Relaxed surfaces of MnTi5AlTaO16 (Cmm2)

Miller indices refer to the conventional cell with roughly a = 6.5 Å, b = 6.5 Å, c = 11.8 Å. A slab's termination, or an adsorbate's site, needn't be the most stable one. Unless it was free, the lattice is the bulk crystal's, which may come from another functional.

A (100) slab with H2O added as an adsorbate (Al6H2Mn6O97Ta6Ti30), relaxed in r2SCAN+U with the first 48 atoms held:
147
Lattice="11.828 0 0 0 12.9365 0 0 0 23.9591" pbc="T T F"
O 2.94 0 6.176
O 8.807 0.007 6.229
O 2.931 6.468 6.16
O 6.014 6.469 6.22
O 8.815 6.475 6.207
O 6.018 0 6.256
O 11.81 0.001 6.296
O 11.807 6.469 6.276
Ta 4.506 6.469 7.237
Ti 1.495 -0.001 7.313
Ta 4.507 0.001 7.27
O 1.489 2.026 7.256
O 4.445 2.037 7.273
O 7.397 1.991 7.333
O 10.296 2.001 7.261
Mn 11.799 3.229 7.316
O 1.488 4.442 7.255
O 4.444 4.433 7.268
O 7.396 4.477 7.317
O 10.299 4.461 7.252
Ti 1.476 6.468 7.299
O 1.488 8.495 7.255
O 4.444 8.505 7.266
O 7.396 8.461 7.32
O 10.299 8.472 7.262
Mn 11.799 9.7 7.317
O 1.489 10.911 7.256
O 4.444 10.901 7.275
O 7.398 10.947 7.33
O 10.296 10.932 7.251
Ti 10.397 12.935 7.449
Al 7.397 0.002 7.513
Al 7.395 6.47 7.475
Ti 10.408 6.467 7.455
Ti 2.9 3.236 7.566
Ti 5.994 3.233 7.581
Ti 8.88 3.237 7.646
Ti 2.9 9.703 7.566
Ti 5.994 9.705 7.582
Ti 8.88 9.703 7.646
O 2.979 6.47 8.738
O 5.924 6.469 8.729
O 8.817 6.468 8.728
O 2.974 0.001 8.755
O 5.925 0.001 8.762
O 8.825 -0.001 8.759
O 11.813 6.467 8.783
O 11.815 12.935 8.795
O 2.94 3.229 9.405
O 5.966 3.228 9.422
O 8.824 3.232 9.446
O 11.805 3.229 9.438
O 2.944 9.704 9.402
O 5.983 9.707 9.429
O 11.787 9.708 9.434
O 8.83 9.706 9.451
Mn 11.81 0 10.65
Ti 6.031 0 10.714
Ti 8.888 0 10.745
O 1.428 1.267 10.716
O 4.429 1.292 10.724
O 7.386 1.309 10.72
O 10.389 1.261 10.71
Ti 1.303 3.242 10.723
Ta 4.407 3.232 10.735
Al 7.427 3.236 10.683
Ti 10.379 3.252 10.676
O 1.427 5.202 10.697
O 4.424 5.173 10.69
O 7.384 5.162 10.686
O 10.379 5.209 10.686
Ti 2.887 6.466 10.691
Ti 6.015 6.464 10.689
Ti 8.868 6.472 10.695
Mn 11.805 6.471 10.692
O 1.429 7.74 10.685
O 10.381 7.736 10.69
O 4.422 7.77 10.69
O 7.38 7.785 10.696
Ti 1.294 9.696 10.684
Ta 4.448 9.702 10.696
Al 7.441 9.704 10.704
Ti 10.378 9.687 10.702
O 4.426 11.634 10.704
O 7.389 11.621 10.715
O 1.426 11.665 10.694
O 10.39 11.674 10.713
Ti 2.893 12.935 10.746
O 8.826 3.238 11.93
O 5.988 3.258 11.939
O 11.776 3.258 11.943
O 2.95 3.246 12.017
O 2.943 9.702 11.988
O 5.974 9.697 11.971
O 8.831 9.705 11.952
O 11.8 9.692 11.952
O 2.978 6.476 12.644
O 11.81 6.478 12.601
O 11.825 12.918 12.553
O 5.915 6.461 12.657
O 8.817 6.473 12.654
O 2.984 12.886 12.671
O 5.935 12.9 12.692
O 8.807 12.928 12.71
Ti 8.868 3.235 13.735
Ti 5.988 3.241 13.78
Ti 2.901 9.701 13.82
Ti 5.995 9.676 13.822
Ti 8.883 9.717 13.759
Al 7.389 6.458 13.913
Ti 10.397 6.467 13.938
Al 7.403 0 13.999
O 1.415 1.981 13.964
O 4.486 2.006 14.003
Ti 2.864 3.213 13.953
Mn 11.771 3.24 14.025
O 7.372 2.011 14.058
O 10.311 2.026 14.094
O 1.47 4.438 14.096
O 7.4 4.493 14.058
O 10.283 4.475 14.133
Ti 1.467 6.471 14.079
Ta 4.496 6.455 14.145
O 7.392 8.444 14.065
O 1.491 8.498 14.148
O 4.424 8.496 14.125
O 10.289 8.468 14.142
Mn 11.797 9.694 14.066
O 1.482 10.929 14.13
O 7.369 10.919 14.088
O 10.327 10.911 14.112
Ta 4.528 12.929 14.136
Ti 10.161 0.008 14.199
O 4.435 4.419 14.151
O 4.423 10.899 14.17
Ti 1.467 12.93 14.188
O 11.808 6.465 15.11
O 5.996 0.011 15.211
O 8.79 0 15.223
O 11.818 0.013 15.157
O 2.921 6.45 15.224
O 6.002 6.468 15.169
O 8.811 6.473 15.179
O 2.949 0.137 15.293
H 2.883 1.789 16.135
O 2.821 2.771 16.087
H 3.512 3.139 16.647

A (100) slab with H2O added as an adsorbate (Al6H2Mn6O97Ta6Ti30), relaxed in r2SCAN+U with the first 48 atoms held:
147
Lattice="11.828 0 0 0 12.9365 0 0 0 23.9591" pbc="T T F"
O 2.94 0 6.176
O 8.807 0.007 6.229
O 2.931 6.468 6.16
O 6.014 6.469 6.22
O 8.815 6.475 6.207
O 6.018 0 6.256
O 11.81 0.001 6.296
O 11.807 6.469 6.276
Ta 4.506 6.469 7.237
Ti 1.495 -0.001 7.313
Ta 4.507 0.001 7.27
O 1.489 2.026 7.256
O 4.445 2.037 7.273
O 7.397 1.991 7.333
O 10.296 2.001 7.261
Mn 11.799 3.229 7.316
O 1.488 4.442 7.255
O 4.444 4.433 7.268
O 7.396 4.477 7.317
O 10.299 4.461 7.252
Ti 1.476 6.468 7.299
O 1.488 8.495 7.255
O 4.444 8.505 7.266
O 7.396 8.461 7.32
O 10.299 8.472 7.262
Mn 11.799 9.7 7.317
O 1.489 10.911 7.256
O 4.444 10.901 7.275
O 7.398 10.947 7.33
O 10.296 10.932 7.251
Ti 10.397 12.935 7.449
Al 7.397 0.002 7.513
Al 7.395 6.47 7.475
Ti 10.408 6.467 7.455
Ti 2.9 3.236 7.566
Ti 5.994 3.233 7.581
Ti 8.88 3.237 7.646
Ti 2.9 9.703 7.566
Ti 5.994 9.705 7.582
Ti 8.88 9.703 7.646
O 2.979 6.47 8.738
O 5.924 6.469 8.729
O 8.817 6.468 8.728
O 2.974 0.001 8.755
O 5.925 0.001 8.762
O 8.825 -0.001 8.759
O 11.813 6.467 8.783
O 11.815 12.935 8.795
O 2.941 3.23 9.395
O 5.987 3.226 9.425
O 11.765 3.224 9.429
O 2.942 9.704 9.402
O 5.98 9.706 9.429
O 11.789 9.705 9.434
O 8.83 3.229 9.456
O 8.828 9.705 9.451
Ti 1.278 3.242 10.641
Ti 2.889 0.003 10.748
Mn 11.808 0 10.65
O 1.425 1.267 10.7
O 4.423 1.298 10.717
O 7.387 1.307 10.735
O 10.387 1.256 10.727
Ta 4.449 3.236 10.689
Al 7.455 3.232 10.725
O 1.427 5.203 10.676
O 4.418 5.171 10.682
O 7.385 5.159 10.694
O 10.378 5.207 10.696
Ti 2.882 6.466 10.692
Ti 6.019 6.469 10.693
Ti 8.872 6.465 10.695
Mn 11.804 6.467 10.691
O 1.426 7.739 10.689
O 10.381 7.733 10.693
O 4.422 7.771 10.692
O 7.381 7.785 10.695
Ti 1.292 9.694 10.689
Ta 4.445 9.702 10.697
Al 7.44 9.702 10.702
Ti 10.376 9.686 10.699
O 4.418 11.635 10.707
O 7.383 11.619 10.711
O 1.427 11.666 10.702
O 10.389 11.67 10.702
Ti 6.027 12.932 10.725
Ti 8.887 12.931 10.738
Ti 10.346 3.246 10.757
O 5.972 3.261 11.944
O 11.814 3.266 11.937
O 2.942 3.24 11.97
O 8.837 3.239 11.983
O 2.94 9.702 11.988
O 5.976 9.701 11.968
O 8.83 9.703 11.95
O 11.794 9.692 11.953
O 2.97 6.47 12.644
O 11.813 6.46 12.605
O 11.825 12.907 12.553
O 5.918 6.467 12.653
O 8.82 6.472 12.658
O 2.98 12.925 12.683
O 5.909 12.895 12.69
O 8.809 12.882 12.705
Ti 2.913 3.228 13.797
Ti 6.008 3.25 13.794
Ti 2.897 9.704 13.821
Ti 5.991 9.692 13.818
Ti 8.877 9.697 13.756
Ti 8.9 3.196 13.869
Al 7.391 6.459 13.909
Ti 10.405 6.459 13.932
O 7.324 1.973 13.952
O 10.395 1.981 13.951
Mn 11.826 3.228 14.013
O 7.392 4.483 14.05
Al 7.4 12.93 13.975
O 1.487 1.999 14.082
O 4.434 2.028 14.125
O 1.503 4.433 14.143
O 4.421 4.435 14.104
Ti 1.475 6.459 14.091
Ta 4.498 6.463 14.145
O 7.391 8.445 14.068
O 1.493 8.495 14.145
O 4.43 8.5 14.113
O 10.291 8.455 14.136
Mn 11.796 9.686 14.067
O 1.468 10.923 14.11
O 7.382 10.924 14.097
O 10.315 10.903 14.138
Ta 4.519 0.001 14.173
O 10.307 4.45 14.151
O 4.433 10.897 14.155
Ti 1.493 12.934 14.205
Ti 10.19 12.919 14.166
O 11.801 0.01 15.15
O 11.807 6.464 15.115
O 6.015 0.004 15.21
O 8.802 0.128 15.221
O 8.812 6.444 15.18
O 2.929 6.469 15.229
O 6.006 6.463 15.164
O 2.946 12.932 15.294
H 8.721 1.74 16.012
O 8.707 2.732 16.013
H 9.361 3.043 16.645

A (100) slab with H2O added as an adsorbate (Al6H2Mn6O97Ta6Ti30), relaxed in r2SCAN+U with the first 48 atoms held:
147
Lattice="11.828 0 0 0 12.9365 0 0 0 23.9591" pbc="T T F"
O 2.94 0 6.176
O 8.807 0.007 6.229
O 2.931 6.468 6.16
O 6.014 6.469 6.22
O 8.815 6.475 6.207
O 6.018 0 6.256
O 11.81 0.001 6.296
O 11.807 6.469 6.276
Ta 4.506 6.469 7.237
Ti 1.495 -0.001 7.313
Ta 4.507 0.001 7.27
O 1.489 2.026 7.256
O 4.445 2.037 7.273
O 7.397 1.991 7.333
O 10.296 2.001 7.261
Mn 11.799 3.229 7.316
O 1.488 4.442 7.255
O 4.444 4.433 7.268
O 7.396 4.477 7.317
O 10.299 4.461 7.252
Ti 1.476 6.468 7.299
O 1.488 8.495 7.255
O 4.444 8.505 7.266
O 7.396 8.461 7.32
O 10.299 8.472 7.262
Mn 11.799 9.7 7.317
O 1.489 10.911 7.256
O 4.444 10.901 7.275
O 7.398 10.947 7.33
O 10.296 10.932 7.251
Ti 10.397 12.935 7.449
Al 7.397 0.002 7.513
Al 7.395 6.47 7.475
Ti 10.408 6.467 7.455
Ti 2.9 3.236 7.566
Ti 5.994 3.233 7.581
Ti 8.88 3.237 7.646
Ti 2.9 9.703 7.566
Ti 5.994 9.705 7.582
Ti 8.88 9.703 7.646
O 2.979 6.47 8.738
O 5.924 6.469 8.729
O 8.817 6.468 8.728
O 2.974 0.001 8.755
O 5.925 0.001 8.762
O 8.825 -0.001 8.759
O 11.813 6.467 8.783
O 11.815 12.935 8.795
O 2.943 3.233 9.4
O 5.981 3.233 9.427
O 8.828 3.236 9.449
O 11.787 3.234 9.428
O 2.937 9.706 9.394
O 5.986 9.709 9.425
O 11.759 9.706 9.428
O 8.831 9.708 9.454
Mn 11.808 0.001 10.647
Ti 1.268 9.698 10.63
Ti 6.026 0.008 10.723
Ti 8.886 0.001 10.737
O 1.427 1.271 10.699
O 4.417 1.303 10.706
O 7.385 1.318 10.711
O 10.389 1.268 10.701
Ti 1.294 3.242 10.68
Ta 4.445 3.237 10.696
Al 7.438 3.234 10.698
Ti 10.378 3.245 10.695
O 1.428 5.197 10.684
O 4.422 5.169 10.694
O 7.38 5.155 10.698
O 10.377 5.204 10.695
Ti 2.88 6.474 10.696
Ti 6.015 6.47 10.699
Ti 8.868 6.471 10.69
Mn 11.804 6.466 10.69
O 1.423 7.733 10.682
O 10.376 7.724 10.714
O 4.42 7.766 10.685
O 7.388 7.777 10.703
Ta 4.444 9.703 10.686
Al 7.457 9.712 10.725
O 4.421 11.639 10.712
O 7.384 11.634 10.729
O 1.425 11.672 10.693
O 10.388 11.683 10.724
Ti 2.889 12.935 10.748
Ti 10.332 9.692 10.783
O 8.828 3.239 11.942
O 11.799 3.239 11.942
O 5.969 9.689 11.94
O 11.817 9.699 11.939
O 2.94 3.24 11.983
O 5.975 3.229 11.96
O 2.942 9.696 11.97
O 8.836 9.712 11.978
O 11.822 0.012 12.552
O 11.825 6.449 12.608
O 2.971 6.465 12.65
O 2.98 0.009 12.682
O 5.908 0.034 12.689
O 8.816 0.038 12.7
O 5.917 6.469 12.664
O 8.813 6.45 12.689
Ti 8.876 3.273 13.745
Ti 2.9 3.241 13.817
Ti 5.992 3.216 13.81
Ti 2.905 9.69 13.796
Ti 5.979 9.738 13.785
Al 7.389 6.456 13.936
Ti 10.403 6.467 13.907
Ti 8.859 9.615 13.906
Mn 11.805 3.24 14.049
O 10.362 8.472 14.018
Mn 0.003 9.708 14.019
O 7.324 10.956 13.976
O 10.396 10.952 13.992
Al 7.402 12.933 13.973
O 1.475 2.008 14.093
O 7.388 2.004 14.079
O 10.313 2.039 14.124
O 4.431 4.436 14.111
O 7.37 4.473 14.052
O 10.326 4.456 14.091
Ti 1.464 6.467 14.1
O 1.496 8.494 14.134
O 4.415 8.501 14.114
O 7.351 8.46 14.06
O 1.493 10.933 14.099
O 4.423 10.912 14.124
Ta 4.514 0.006 14.174
Ti 10.187 0.074 14.167
O 4.427 2.037 14.155
O 1.495 4.44 14.15
Ta 4.498 6.473 14.151
Ti 1.493 12.934 14.209
O 11.801 0.007 15.145
O 8.81 6.482 15.139
O 11.787 6.47 15.119
O 2.926 6.464 15.232
O 6.006 6.464 15.184
O 6.011 12.932 15.208
O 8.803 12.855 15.212
O 2.947 0.006 15.298
O 9.272 10.248 15.75
H 8.985 11.192 15.846
H 8.748 6.637 16.081

A (100) slab with H2O added as an adsorbate (Al6H2Mn6O97Ta6Ti30), relaxed in r2SCAN+U with the first 48 atoms held:
147
Lattice="11.828 0 0 0 12.9365 0 0 0 23.9591" pbc="T T F"
O 2.94 0 6.176
O 8.807 0.007 6.229
O 2.931 6.468 6.16
O 6.014 6.469 6.22
O 8.815 6.475 6.207
O 6.018 0 6.256
O 11.81 0.001 6.296
O 11.807 6.469 6.276
Ta 4.506 6.469 7.237
Ti 1.495 -0.001 7.313
Ta 4.507 0.001 7.27
O 1.489 2.026 7.256
O 4.445 2.037 7.273
O 7.397 1.991 7.333
O 10.296 2.001 7.261
Mn 11.799 3.229 7.316
O 1.488 4.442 7.255
O 4.444 4.433 7.268
O 7.396 4.477 7.317
O 10.299 4.461 7.252
Ti 1.476 6.468 7.299
O 1.488 8.495 7.255
O 4.444 8.505 7.266
O 7.396 8.461 7.32
O 10.299 8.472 7.262
Mn 11.799 9.7 7.317
O 1.489 10.911 7.256
O 4.444 10.901 7.275
O 7.398 10.947 7.33
O 10.296 10.932 7.251
Ti 10.397 12.935 7.449
Al 7.397 0.002 7.513
Al 7.395 6.47 7.475
Ti 10.408 6.467 7.455
Ti 2.9 3.236 7.566
Ti 5.994 3.233 7.581
Ti 8.88 3.237 7.646
Ti 2.9 9.703 7.566
Ti 5.994 9.705 7.582
Ti 8.88 9.703 7.646
O 2.979 6.47 8.738
O 5.924 6.469 8.729
O 8.817 6.468 8.728
O 2.974 0.001 8.755
O 5.925 0.001 8.762
O 8.825 -0.001 8.759
O 11.813 6.467 8.783
O 11.815 12.935 8.795
O 2.962 3.238 9.397
O 5.979 3.236 9.432
O 8.822 3.239 9.447
O 11.791 3.232 9.413
O 2.941 9.71 9.402
O 5.98 9.714 9.429
O 11.785 9.714 9.435
O 8.828 9.712 9.452
Mn 11.808 0 10.65
Ti 2.892 0.01 10.747
Ti 6.025 0.004 10.727
Ti 8.883 0.004 10.747
O 1.422 1.268 10.691
O 4.421 1.298 10.715
O 7.383 1.313 10.718
O 10.39 1.261 10.704
Ti 1.313 3.24 10.654
Al 7.432 3.236 10.713
Ti 10.39 3.247 10.682
O 1.428 5.205 10.685
O 4.415 5.177 10.708
O 7.381 5.163 10.708
O 10.379 5.209 10.691
Ti 2.883 6.469 10.675
Ti 6.017 6.478 10.689
Ti 8.872 6.473 10.686
Mn 11.804 6.473 10.69
O 1.424 7.742 10.679
O 10.382 7.737 10.683
O 4.42 7.774 10.677
O 7.381 7.788 10.679
Ti 1.29 9.7 10.687
Ta 4.443 9.707 10.696
Al 7.438 9.707 10.702
Ti 10.374 9.693 10.702
O 4.422 11.639 10.717
O 7.384 11.625 10.725
O 1.427 11.667 10.706
O 10.385 11.674 10.719
Ta 4.487 3.238 10.753
O 8.843 3.216 11.921
O 11.807 3.25 11.923
O 2.916 3.218 11.961
O 5.973 3.237 11.997
O 2.942 9.695 11.991
O 5.972 9.691 11.968
O 8.825 9.694 11.954
O 11.794 9.686 11.952
O 11.822 -0.001 12.552
O 2.966 6.513 12.64
O 8.826 6.513 12.648
O 11.809 6.478 12.607
O 2.982 0.003 12.678
O 5.922 0.003 12.701
O 8.797 0.009 12.709
O 5.918 6.528 12.653
Ti 8.894 3.224 13.716
Ti 2.896 3.23 13.791
Ti 2.888 9.722 13.824
Ti 5.985 9.697 13.818
Ti 8.875 9.705 13.76
Al 7.382 6.477 13.887
Ti 10.388 6.471 13.926
Mn 11.799 3.246 14.036
Ti 6.009 3.284 13.961
O 4.372 4.47 13.968
O 7.447 4.521 13.952
Al 7.396 12.935 13.998
O 1.453 2.007 14.086
O 4.413 2.046 14.135
O 7.378 2.035 14.101
O 10.335 2.025 14.086
O 1.486 4.444 14.128
O 10.29 4.475 14.115
Ti 1.447 6.467 14.089
Ta 4.458 6.484 14.106
O 7.373 8.44 14.099
Mn 11.79 9.692 14.064
O 1.465 10.93 14.094
O 4.431 10.908 14.139
O 7.369 10.923 14.079
O 10.31 10.906 14.103
Ti 1.472 0.013 14.211
Ta 4.506 0.019 14.169
Ti 10.163 0.002 14.202
O 1.49 8.503 14.158
O 4.429 8.505 14.153
O 10.284 8.463 14.152
O 11.794 6.471 15.115
O 5.998 0.017 15.215
O 8.785 0.009 15.221
O 5.977 6.331 15.171
O 8.787 6.436 15.173
O 2.923 6.455 15.22
O 11.801 12.928 15.163
O 2.939 0.001 15.291
O 5.878 3.795 16.048
H 5.988 4.786 16.007
H 6.54 3.443 16.652
